Relaxed structures: amorphous Ga37Sn33Zn30 oxide

A learned potential made each cell by melting and quenching, and DFT then relaxed it at 0 K.

A cell of the glass, with its volume free (Ga14O59Sn13Zn12), relaxed in r2SCAN+rVV10:
98
Lattice="10.594 0 0 0 10.594 0 0 0 10.594" pbc="T T T"
O 2.745 6.027 0.016
Zn 8.472 6.473 0.008
O 1.575 3.329 0.057
Zn 2.011 7.762 0.339
O 3.837 8.931 0.428
O 1.716 0.029 0.6
Ga 0.167 4.351 0.691
O 6.715 8.923 0.921
O 9.602 9.039 1.017
O 9.423 3.072 1.059
O 7.375 1.013 1.225
O 5.334 6.255 1.31
Zn 3.697 5.2 1.471
Sn 3.419 0.099 1.594
Ga 5.238 8.122 1.723
O 8.296 6.598 1.859
Ga 0.479 9.944 1.906
Ga 8.099 9.949 1.888
Zn 6.357 2.233 2.183
O 9.693 0.549 2.307
Zn 10.1 7.004 2.321
O 1.278 8.142 2.252
O 0.327 5.157 2.352
O 4.502 1.52 2.564
Ga 9.828 2.339 2.731
O 6.544 4.019 2.742
Ga 6.89 5.845 2.689
O 2.98 4.14 2.763
O 4.446 9.473 2.886
O 1.89 10.569 3.083
O 5.937 7.342 3.355
O 0.85 2.53 3.61
O 7.405 9.841 3.677
Zn 3.943 3.014 3.921
Sn 1.4 4.555 3.936
O 8.616 2.511 4.103
O 10.277 7.456 4.245
Ga 1.501 7.942 4.235
Sn 4.911 0.287 4.27
O 6.338 1.664 4.434
Ga 8.21 0.729 4.638
O 7.757 5.595 4.562
O 2.46 6.358 4.56
Sn 1.223 0.795 4.801
Sn 7.001 3.7 4.763
O 9.978 10.531 4.816
O 3.315 1.292 5.024
O 5.051 4.201 4.999
Sn 6.426 8.153 5.042
O 10.511 4.706 5.294
O 1.82 9.332 5.517
O 2.556 3.919 5.596
Ga 3.816 5.425 5.694
Sn 9.379 6.314 5.66
O 5.495 9.762 5.775
O 5.065 6.966 5.992
O 8.064 7.9 6.079
Zn 9.307 9.336 6.222
O 8.053 0.455 6.498
O 0.741 1.813 6.469
O 7.32 3.267 6.634
Zn 3.354 2.34 6.693
Zn 0.812 3.747 6.791
O 0.179 7.413 6.932
Zn 6.318 0.661 7.213
Zn 9.686 1.245 7.362
O 9.017 5.572 7.539
Sn 1.455 8.942 7.522
O 4.933 1.87 7.626
O 3.851 5.408 7.66
Ga 4.586 7.114 7.762
O 10.303 9.95 7.76
O 1.089 5.095 8.138
O 3.275 8.301 8.164
Sn 7.943 4.026 8.283
O 2.342 0.01 8.436
O 2.463 2.755 8.356
Ga 10.461 6.454 8.565
O 5.589 9.96 8.614
O 9.411 2.733 8.669
O 5.803 7.212 9.108
Sn 2.674 4.596 9.202
O 8.677 7.882 9.241
Ga 3.864 9.831 9.238
Ga 5.046 2.305 9.401
O 0.801 8.207 9.435
O 6.899 2.47 9.45
Sn 6.939 8.845 9.513
O 8.177 10.431 9.464
Ga 9.86 9.433 9.639
Sn 1.662 1.479 9.709
O 7.462 5.014 9.894
O 10.391 0.774 9.966
O 4.458 3.962 10.077
Zn 5.661 5.513 10.115
O 3.933 1.036 10.326
Sn 8.581 1.682 10.306
O 10.286 5.825 10.331

A cell of the glass, with its volume free (Ga16O62Sn13Zn12), relaxed in r2SCAN+rVV10:
103
Lattice="10.7578 0 0 0 10.7578 0 0 0 10.7578" pbc="T T T"
Sn 8.772 7.289 0.07
O 3.401 5.433 0.218
O 5.678 3.804 0.396
O 3.332 8.59 0.468
Sn 9.84 10.239 0.456
O 6.837 1.358 0.616
Zn 6.511 10.189 0.71
Sn 5.348 5.742 0.797
O 8.202 9.102 0.909
O 3.819 0.884 1.146
O 7.244 6.402 1.078
O 0.862 3.695 1.437
Sn 2.429 6.786 1.434
Sn 2.552 2.416 1.531
Ga 9.877 2.827 1.579
O 9.562 1.017 1.691
O 9.731 6.446 1.746
Sn 2.659 10.089 1.665
Zn 6.593 2.796 2.073
O 8.359 3.758 2.057
O 4.29 6.755 2.31
O 1.463 0.865 2.414
O 1.691 8.449 2.354
O 6.235 9.635 2.491
O 10.168 9.484 2.598
O 6.074 4.959 2.828
Sn 8.084 5.616 2.783
O 1.299 6.017 2.924
Zn 8.038 9.242 3.051
O 2.99 3.419 3.21
Sn 10.747 7.609 3.184
O 5.622 1.894 3.446
Ga 5.397 0.096 3.49
Sn 10.475 0.558 3.539
O 3.629 10.232 3.472
Zn 1.155 4.18 3.562
O 10.368 2.581 3.653
O 8.578 7.431 3.797
Sn 4.808 5.912 4.057
O 8.658 0.014 4.297
Zn 4.22 2.657 4.564
O 8.091 4.991 4.791
O 0.972 0.113 5.123
O 3.188 6.248 5.081
O 5.969 7.209 5.066
O 0.362 7.715 5.138
Ga 2.789 10.605 5.057
Zn 9.358 3.321 5.176
O 5.998 10.195 5.18
O 0.325 4.467 5.331
O 4.998 4.311 5.419
O 7.553 2.466 5.641
Zn 7.899 6.973 5.608
O 3.862 1.173 5.802
Ga 6.774 4.083 5.872
Ga 5.143 8.676 5.866
O 3.344 9.088 5.943
Sn 7.651 0.416 5.984
Ga 0.162 6.134 6.044
Ga 3.141 5.137 6.493
Zn 1.969 8.114 6.771
O 8.06 9.196 6.789
Zn 0.247 0.058 6.922
O 9.325 0.997 6.917
O 2.709 3.38 6.888
O 9.352 6.554 7.016
Zn 0.846 3.452 7.194
O 1.621 6.219 7.208
O 7.009 5.259 7.338
Ga 4.537 0.85 7.505
O 9.732 3.67 7.463
O 5.463 8.247 7.645
O 6.38 0.408 7.655
O 0.371 9.027 7.726
Ga 9.418 8.323 7.771
O 0.737 1.526 8.227
Ga 8.627 4.955 8.23
O 3.946 5.277 8.237
Zn 5.672 6.324 8.202
Ga 6.847 9.364 8.378
O 4.796 2.476 8.487
O 3.266 10.711 8.486
Sn 9.453 1.978 8.726
Ga 3.222 3.519 8.765
O 2.817 7.889 8.774
O 7.732 3.101 8.851
O 1.476 4.399 9.032
O 8.061 7.997 9.034
Ga 2.401 6.086 9.199
Ga 2.022 0.896 9.432
O 9.025 0.218 9.55
Ga 4.373 8.545 9.638
Zn 1.298 8.735 9.612
O 9.385 5.595 9.794
O 5.712 9.803 9.804
Sn 6.224 2.395 9.869
O 5.431 6.986 9.984
O 2.655 2.458 10.229
O 10.062 2.979 10.404
O 10.368 8.472 10.418
Ga 0.263 4.646 10.463
O 1.125 6.406 10.629
O 1.238 10.499 10.688

A cell of the glass, with its volume free (Ga14O59Sn13Zn12), relaxed in r2SCAN+rVV10:
98
Lattice="10.5169 0 0 0 10.5169 0 0 0 10.5169" pbc="T T T"
O 5.72 6.412 0.052
O 5.596 3.513 0.402
O 8.562 3.653 0.385
Sn 1.648 6.516 0.47
O 9.489 0.061 0.699
Ga 5.078 0.347 0.733
O 0.367 4.865 1.046
O 3.003 5.102 1.031
Ga 9.935 8.768 1.222
O 2.108 1.863 1.589
Zn 7.592 10.324 1.596
Zn 6.452 7.339 1.657
O 7.029 5.338 1.804
O 5.675 9.422 1.76
Zn 8.97 4.947 1.942
Zn 1.666 3.73 1.992
O 8.216 8.383 2.001
Zn 0.376 0.803 2.136
O 4.934 1.674 2.149
Sn 5.97 3.544 2.354
O 2.063 7.04 2.593
O 0.381 9.443 2.612
Zn 3.784 6.023 2.726
O 3.073 9.952 2.696
O 9.785 6.435 2.909
Ga 3.33 1.245 2.998
O 10.444 2.41 3.166
O 7.763 3.416 3.261
O 5.166 7.372 3.253
O 7.772 0.492 3.441
O 4.526 4.336 3.401
Ga 4.662 9.217 3.365
Ga 8.775 7.773 3.738
Ga 8.752 1.95 3.806
O 1.717 4.442 3.828
Ga 1.793 8.964 3.789
Ga 0.826 6.117 3.865
O 2.683 1.888 4.54
O 7.543 6.601 4.477
O 5.244 0.05 4.593
Zn 8.191 4.839 4.707
Ga 0.473 3.342 4.886
Zn 3.442 3.675 4.881
O 0.796 7.664 4.902
Ga 5.892 7.137 5.028
O 3.434 8.639 4.958
O 8.821 9.114 5.033
O 1.009 10.254 5.004
Ga 7.143 10.231 5.095
O 10.106 5.058 5.222
O 9.349 2.465 5.476
O 4.676 6 5.762
O 7.018 3.919 5.91
O 6.231 8.719 5.939
Ga 1.629 1.069 6.12
Zn 2.913 7.215 6.221
Ga 4.543 9.754 6.248
Sn 10.438 9.066 6.283
O 1.332 2.873 6.486
O 1.991 5.556 6.451
O 7.564 0.787 6.567
O 4.191 3.319 6.649
Sn 8.155 2.729 7.098
Sn 5.568 4.732 7.077
Sn 0.152 5.726 7.131
O 9.399 7.261 7.075
O 2.934 0.233 7.166
O 0.129 0.328 7.316
O 1.333 8.24 7.503
O 4.004 8.364 7.6
O 5.312 0.319 7.679
Zn 2.531 4.09 7.685
O 9.501 4.163 7.848
O 6.492 6.457 7.78
Zn 4.145 1.763 7.878
O 6.69 3.709 8.46
O 4.168 5.348 8.53
Sn 8.043 7.525 8.545
Sn 7.026 0.071 8.571
O 8.781 9.439 8.623
Sn 2.537 9.312 8.724
O 8.439 1.656 8.789
O 1.044 5.353 9.024
Sn 4.891 7.231 8.991
Sn 10.028 0.528 9.248
O 3.082 2.796 9.171
O 6.438 8.644 9.172
O 0.48 2.266 9.846
Sn 10.149 4.081 9.801
O 8.553 6.06 9.77
O 1.297 10.368 9.867
O 3.722 0.246 10.031
O 3.068 7.729 9.988
Zn 3.983 4.235 10.159
Sn 7.008 4.784 10.213
Ga 2.258 1.502 10.251
O 6.717 0.627 10.489
O 0.197 7.739 10.502

A cell of the glass, with its volume free (Ga14O59Sn13Zn12), relaxed in r2SCAN+rVV10:
98
Lattice="10.524 0 0 0 10.524 0 0 0 10.524" pbc="T T T"
O 9.042 0.622 0.08
O 6.002 9.249 0.112
O 8.627 8.547 0.3
O 7.905 3.482 0.479
Zn 6.853 5.139 0.522
O 1.892 1.707 0.622
O 3.167 4.996 0.841
O 2.818 9.063 0.803
Zn 0.185 0.741 0.936
O 4.457 0.855 0.882
Zn 5.408 2.569 0.951
Zn 1.747 3.642 1.028
Ga 8.201 1.792 1.204
O 8.605 6.096 1.242
O 5.671 6.578 1.267
Ga 9.399 4.405 1.513
Ga 1.302 8.165 1.633
Ga 2.89 0.332 1.828
O 9.882 2.453 1.878
Zn 5.506 9.889 1.868
O 0.639 4.82 2.062
Zn 8.413 7.865 2.224
O 6.821 1.364 2.324
Sn 4.254 5.689 2.339
O 1.143 10.263 2.299
O 5.321 3.867 2.38
O 2.39 6.954 2.696
O 10.309 8.182 2.79
O 6.842 9.253 3.116
O 3.949 9.553 3.065
O 8.664 4.108 3.344
O 3.165 1.536 3.396
O 9.225 0.518 3.457
O 3.172 4.488 3.605
Ga 9.672 2.529 3.806
Sn 1.344 5.196 3.901
O 7.73 6.932 3.873
Sn 4.531 2.978 4.024
O 4.75 6.803 4.023
Sn 0.153 9.74 4.048
Sn 7.317 0.492 4.139
Ga 3.144 7.877 4.196
Ga 8.613 5.504 4.513
O 0.618 3.364 4.598
O 5.495 1.202 4.741
Sn 6.314 8.021 4.691
Sn 3.698 0.101 4.825
O 10.338 6.123 4.788
O 2.02 9.259 4.759
O 5.73 4.224 5.087
O 8.245 2.105 5.231
O 2.365 6.495 5.357
O 0.33 0.745 5.503
O 4.687 8.996 5.545
O 7.538 9.515 5.584
Zn 1.675 2.31 5.839
O 3.522 2.824 5.776
O 10.216 8.673 5.836
Zn 4.55 5.679 5.922
Ga 7.152 3.455 6.001
O 8.16 4.983 6.231
Sn 0.614 6.93 6.501
O 6.038 7.038 6.51
O 2.822 0.514 6.559
Zn 9.355 1.542 6.901
Ga 8.67 9.021 7.058
Sn 1.087 10.172 7.118
Ga 4.491 2.839 7.324
O 0.986 5.188 7.271
O 6.303 2.618 7.374
Zn 5.454 8.79 7.39
Zn 7.49 6.232 7.545
O 4.172 4.69 7.577
O 1.712 8.243 7.604
O 0.961 2.152 7.761
O 9.672 10.383 7.803
O 9.358 7.251 7.859
O 8.918 3.04 8.044
O 7.227 9.157 8.246
Sn 0.151 3.918 8.449
O 4.228 9.497 8.668
O 3.968 1.84 8.809
Zn 7.243 2.863 9.102
O 1.638 10.414 9.089
Ga 2.167 1.723 9.243
O 7.122 6.442 9.424
O 4.004 6.965 9.429
Sn 2.55 8.556 9.432
O 1.999 3.744 9.48
Sn 3.764 4.909 9.486
Ga 4.955 0.376 9.628
O 6.66 1.092 9.799
Ga 7.744 9.949 9.898
O 5.478 3.954 10.028
O 9.993 4.977 9.974
Sn 9.388 6.919 9.987
Ga 5.714 7.504 10.161
O 0.836 7.604 10.387

A cell of the glass, with its volume free (Ga14O58Sn13Zn11), relaxed in r2SCAN+rVV10:
96
Lattice="10.4156 0 0 0 10.4156 0 0 0 10.4156" pbc="T T T"
Sn 3.097 2.602 0.06
O 5.273 6.51 0.124
Zn 8.476 9.894 0.169
Ga 0.93 6.49 0.386
O 1.122 1.831 0.459
O 7.7 5.269 0.456
Sn 2.93 9.293 0.546
Ga 0.04 3.438 0.618
O 7.617 8.21 0.604
Ga 5.652 0.954 0.703
Ga 8.724 6.789 0.669
O 8.708 2.753 0.756
O 3.68 0.899 1.081
O 5.873 2.707 1.393
Sn 5.766 8.245 1.368
O 1.218 9.386 1.531
Ga 7.406 3.722 1.573
Zn 4.443 5.053 1.643
O 9.095 0.398 1.724
O 10.17 6.622 1.843
Zn 0.495 0.716 2.023
O 6.359 10.169 1.989
O 2.913 3.223 2.089
O 3.922 8.709 2.21
O 2.92 6.057 2.441
O 0.227 4.068 2.476
Zn 0.299 8.277 2.872
Zn 3.011 1.418 2.993
Ga 1.981 4.554 2.993
O 7.7 4.864 3.046
O 5.607 7.015 3.041
Sn 7.967 0.156 3.314
Zn 5.426 2.465 3.397
O 4.926 4.303 3.407
O 8.95 8.762 3.446
O 1.244 1.412 3.65
Ga 9.458 4.907 3.67
O 7.244 2.016 3.775
Sn 3.574 7.491 3.799
O 4.414 1.068 4.19
O 1.623 7.798 4.213
Sn 6.19 5.463 4.323
O 9.561 6.458 4.671
O 6.874 9.54 4.684
O 1.74 5.053 4.792
O 9.222 0.843 4.919
Ga 0.143 2.168 4.874
O 9.317 3.551 4.938
Ga 8.334 8.152 5.053
O 4.526 6.246 5.42
O 3.859 8.827 5.355
Ga 0.823 6.601 5.463
O 7.099 6.801 5.544
Ga 7.82 2.387 5.554
Sn 5.28 10.35 5.587
O 6.793 4.125 5.943
Zn 3.259 4.838 5.987
O 1.153 2.843 6.297
O 3.861 3.08 6.435
O 6.232 1.545 6.499
O 9.053 8.673 6.65
Zn 8.204 5.299 6.733
Zn 9.512 0.103 6.793
Ga 2.575 1.755 6.889
O 1.183 0.273 7.027
Sn 5.691 7.246 7.032
O 1.242 7.639 6.966
O 3.806 0.322 7.076
O 10.063 5.527 7.11
Sn 2.57 9.079 7.143
O 8.717 1.918 7.178
O 6.021 9.21 7.184
Sn 5.47 3.113 7.582
O 2.424 5.198 7.775
Sn 0.799 4.094 7.916
Zn 9.821 7.464 7.894
O 5.134 5.277 8.023
O 3.92 7.68 7.975
O 7.339 6.591 8.141
O 2.042 2.37 8.643
Zn 5.39 10.385 8.6
O 6.987 3.631 8.806
Ga 0.956 0.795 9.097
Sn 8.335 2.1 9.135
O 9.901 3.342 9.129
O 9.593 0.377 9.189
O 4.696 1.925 9.187
Sn 3.584 6.059 9.199
O 2.199 9.829 9.18
Ga 6.568 5.465 9.413
O 9.956 7.173 9.738
O 6.998 0.682 9.761
O 3.944 4.384 10.279
O 1.207 4.735 10.293
O 2.495 7.309 10.343
O 4.889 9.376 10.255

A cell of the glass, with its volume free (Ga16O62Sn13Zn12), relaxed in r2SCAN+rVV10:
103
Lattice="10.8928 0 0 0 10.8928 0 0 0 10.8928" pbc="T T T"
O 2.568 9.306 0.13
O 8.37 3.013 0.192
O 0.399 2.088 0.257
Ga 2.653 7.402 0.28
O 4.527 7.575 0.522
Ga 3.896 3.129 0.624
Ga 8.899 9.983 0.601
Ga 6.216 0.791 0.77
O 1.722 5.94 0.881
O 8.152 8.364 0.936
O 10.787 10.057 1.003
O 4.867 10.446 0.974
Ga 9.892 2.964 1.147
Zn 5.36 5.918 1.148
Ga 10.825 5.873 1.185
O 5.486 2.402 1.286
O 7.861 0.347 1.51
O 7.293 5.79 1.571
Ga 0.545 0.831 1.653
O 2.576 3.11 1.918
O 10.443 4.377 2.191
O 10.271 7.296 2.219
Zn 3.412 9.971 2.203
Zn 2.477 4.986 2.403
O 2.231 8.27 2.421
O 2.049 0.465 2.531
O 4.522 4.829 2.535
O 10.122 1.779 2.635
Sn 8.267 7.166 2.623
Ga 0.443 8.75 2.613
Zn 5.544 3.029 3.052
Zn 8.875 0.325 3.18
Ga 2.705 1.971 3.386
O 7.403 8.556 3.635
O 10.406 10 3.571
O 4.432 1.53 3.871
Zn 10.668 3.27 4.053
O 2.502 5.796 4.129
O 3.525 9.757 4.226
O 8.958 6.013 4.28
Ga 4.416 5.238 4.366
Sn 2.848 7.8 4.371
O 6.071 4.053 4.527
O 4.838 7.038 4.532
O 1.585 2.744 4.597
O 0.755 7.923 4.603
O 7.746 0.119 4.651
Zn 7.84 4.63 4.954
O 9.103 3.002 5.349
Sn 4.578 0.222 5.424
Ga 10.728 9.592 5.375
Sn 7.534 9.073 5.53
Sn 10.414 6.597 5.624
O 3.855 4.1 5.772
O 0.263 4.695 5.755
O 9.436 8.385 5.908
O 10.325 0.459 5.988
O 5.565 9.48 6.018
Sn 8.223 1.254 6.212
Ga 2.035 3.824 6.171
O 6.063 1.583 6.254
Ga 5.575 3.42 6.417
Ga 5.077 7.611 6.35
O 3.187 7.66 6.376
O 6.971 7.377 6.477
O 3.173 1.059 6.568
O 1.245 9.59 6.678
O 7.197 4.355 6.789
Sn 1.248 0.659 6.927
O 0.803 2.597 7.14
O 7.894 10.354 7.118
Sn 9.883 3.752 7.257
O 0.639 6.899 7.331
O 9.229 5.738 7.413
O 5.143 6.224 7.641
Ga 7.107 5.952 7.711
O 8.736 2.202 7.892
Sn 2.14 8.206 7.976
O 2.343 4.202 8.139
O 5.057 3.488 8.217
O 3.589 9.54 8.493
Sn 3.988 5.13 8.811
Ga 7.847 9.69 8.774
O 1.083 0.702 8.923
Sn 10.221 6.91 8.882
O 8.612 8.013 8.876
Zn 4.792 1.813 8.996
O 10.62 3.925 9.138
Sn 1.314 2.715 9.327
O 2.895 6.828 9.318
O 0.647 8.339 9.455
O 6.976 5.777 9.555
O 6.323 8.997 9.56
Zn 8.156 1.715 9.657
O 6.292 0.98 9.8
O 8.918 10.752 9.833
O 3.158 2.186 10.078
Zn 0.986 10.118 10.141
Sn 4.502 9.306 10.243
Zn 7.283 7.471 10.369
O 9.756 5.998 10.599
O 4.328 4.752 10.742
Zn 8.035 4.839 10.794
